Relaxed surfaces of NiPtGe (P4/nmm)

Miller indices refer to the conventional cell with roughly a = 3.7 Å, c = 6.1 Å. A slab's termination, or an adsorbate's site, needn't be the most stable one. Unless it was free, the lattice is the bulk crystal's, which may come from another functional.

A (111) slab (10 Ge, 10 Ni and 10 Pt atoms), relaxed in r2SCAN:
30
Lattice="5.1481 0 0 2.5741 6.6643 0 0 0 24.921" pbc="T T F"
Ge 2.574 6.611 7.22
Pt 2.574 0.493 7.46
Ni 3.903 4.747 7.76
Ni 6.393 4.747 7.76
Pt 5.148 2.265 8.038
Ge 2.574 2.845 8.111
Ge 5.148 5.629 9.524
Pt 2.574 6.199 9.831
Ni 3.841 3.683 10.058
Ni 6.455 3.683 10.058
Pt 2.574 1.229 10.467
Ge 5.148 1.816 10.634
Ge 2.574 4.567 11.873
Pt 5.148 5.2 12.105
Ni 1.265 2.687 12.461
Ni 3.883 2.687 12.461
Pt 5.148 0.175 12.816
Ge 2.574 0.808 13.048
Ge 5.148 3.559 14.287
Pt 2.574 4.146 14.454
Ni 1.307 1.692 14.864
Ni 3.841 1.692 14.864
Pt 5.148 5.84 15.09
Ge 2.574 6.41 15.397
Ge 2.574 2.53 16.81
Pt 5.148 3.11 16.883
Ni 1.245 0.628 17.161
Ni 3.903 0.628 17.161
Pt 2.574 4.881 17.461
Ge 5.148 5.429 17.701

A (001) slab (6 Ge, 6 Ni and 6 Pt atoms), relaxed in r2SCAN:
18
Lattice="3.6403 0 0 0 3.6403 0 0 0 30.9044" pbc="T T F"
Pt 0.91 0.91 7.349
Ge 2.73 2.73 7.618
Ni 2.73 0.91 9.301
Ni 0.91 2.73 9.301
Ge 0.91 0.91 10.813
Pt 2.73 2.73 11.498
Pt 0.91 0.91 13.259
Ge 2.73 2.73 13.934
Ni 2.73 0.91 15.452
Ni 0.91 2.73 15.452
Ge 0.91 0.91 16.971
Pt 2.73 2.73 17.645
Pt 0.91 0.91 19.406
Ge 2.73 2.73 20.091
Ni 2.73 0.91 21.603
Ni 0.91 2.73 21.603
Ge 0.91 0.91 23.286
Pt 2.73 2.73 23.555

A (110) slab (10 Ge, 10 Ni and 10 Pt atoms), relaxed in r2SCAN with the first 12 atoms held:
30
Lattice="5.1481 0 0 0 6.1471 0 0 0 25.8032" pbc="T T F"
Ni 1.287 0 10.971
Ni 3.861 0 10.971
Ge 2.574 1.515 12.258
Pt 0 2.195 12.258
Pt 2.574 3.952 12.258
Ge 0 4.632 12.258
Ni 1.287 0 13.545
Ni 3.861 0 13.545
Ge 0 1.515 14.832
Pt 2.574 2.195 14.832
Pt 0 3.952 14.832
Ge 2.574 4.632 14.832
Ge 2.574 1.569 7.124
Ge 0 4.578 7.124
Pt 0 2.17 7.166
Pt 2.574 3.977 7.166
Ni 1.287 0 8.298
Ni 3.861 0 8.298
Ge 0 1.512 9.631
Ge 2.574 4.635 9.631
Pt 2.574 2.174 9.738
Pt 0 3.973 9.738
Ni 1.287 0 16.072
Ni 3.861 0 16.072
Ge 2.574 1.63 17.44
Ge 0 4.517 17.44
Pt 0 2.089 17.469
Pt 2.574 4.058 17.469
Ni 1.287 0 18.463
Ni 3.861 0 18.463

A (112) slab (12 Ge, 12 Ni and 12 Pt atoms), relaxed in r2SCAN:
36
Lattice="5.1481 0 0 0 8.0181 0 0 0 24.9324" pbc="T T F"
Pt 0 0.787 7.311
Ge 2.574 1.094 7.437
Ge 2.574 4.997 7.523
Ni 1.267 3.076 7.594
Ni 3.882 3.076 7.594
Pt 0 5.508 7.823
Pt 2.574 7.011 8.913
Ge 0 7.387 9.382
Ni 1.296 1.439 9.537
Ni 3.852 1.439 9.537
Ge 0 3.481 9.508
Pt 2.574 3.947 9.96
Pt 0 5.279 11.159
Ni 1.27 7.733 11.401
Ni 3.878 7.733 11.401
Ge 2.574 1.73 11.461
Ge 2.574 5.79 11.526
Pt 0 2.254 11.901
Pt 2.574 3.621 13.031
Ge 0 0.085 13.406
Ge 0 4.145 13.472
Ni 1.304 6.16 13.532
Ni 3.844 6.16 13.532
Pt 2.574 0.596 13.774
Pt 0 1.928 14.972
Ge 2.574 2.394 15.424
Ni 1.278 4.436 15.395
Ni 3.87 4.436 15.395
Ge 2.574 6.505 15.55
Pt 0 6.882 16.019
Pt 2.574 0.367 17.109
Ni 1.307 2.799 17.339
Ni 3.841 2.799 17.339
Ge 0 0.878 17.409
Ge 0 4.781 17.495
Pt 2.574 5.087 17.621

A (110) slab (20 Ge, 20 Ni and 20 Pt atoms), relaxed in r2SCAN:
60
Lattice="5.1481 0 0 0 12.2942 0 0 0 27.0903" pbc="T T F"
Ge 2.574 1.547 7.211
Ge 0 4.6 7.211
Pt 0 2.154 7.269
Pt 2.574 3.993 7.269
Ni 1.25 0.04 8.439
Ni 3.898 0.04 8.439
Ni 1.324 6.107 8.439
Ni 3.824 6.107 8.439
Ge 0 7.723 9.505
Ge 2.574 10.718 9.505
Pt 2.574 8.264 9.608
Pt 0 10.177 9.608
Ge 0 1.527 9.737
Ge 2.574 4.62 9.737
Pt 2.574 2.185 9.818
Pt 0 3.962 9.818
Ni 1.275 6.18 10.97
Ni 3.874 6.18 10.97
Ni 1.3 12.261 10.97
Ni 3.849 12.261 10.97
Ge 2.574 7.693 12.217
Pt 0 8.31 12.174
Pt 2.574 10.132 12.174
Ge 0 10.748 12.217
Ge 2.574 1.503 12.301
Pt 0 2.19 12.32
Pt 2.574 3.957 12.32
Ge 0 4.644 12.301
Ni 1.271 0 13.545
Ni 3.877 0 13.545
Ni 1.303 6.147 13.545
Ni 3.845 6.147 13.545
Ge 0 7.65 14.789
Pt 2.574 8.337 14.77
Pt 0 10.104 14.77
Ge 2.574 10.791 14.789
Ge 0 1.546 14.874
Pt 2.574 2.163 14.916
Pt 0 3.985 14.916
Ge 2.574 4.601 14.874
Ni 1.3 0.033 16.12
Ni 3.849 0.033 16.12
Ni 1.275 6.114 16.12
Ni 3.874 6.114 16.12
Pt 0 8.332 17.272
Pt 2.574 10.109 17.272
Ge 2.574 7.675 17.353
Ge 0 10.767 17.353
Pt 0 2.117 17.483
Pt 2.574 4.03 17.483
Ge 2.574 1.576 17.585
Ge 0 4.571 17.585
Ni 1.324 6.188 18.651
Ni 3.824 6.188 18.651
Ni 1.25 12.254 18.651
Ni 3.898 12.254 18.651
Pt 2.574 8.301 19.821
Pt 0 10.14 19.821
Ge 0 7.694 19.879
Ge 2.574 10.747 19.879
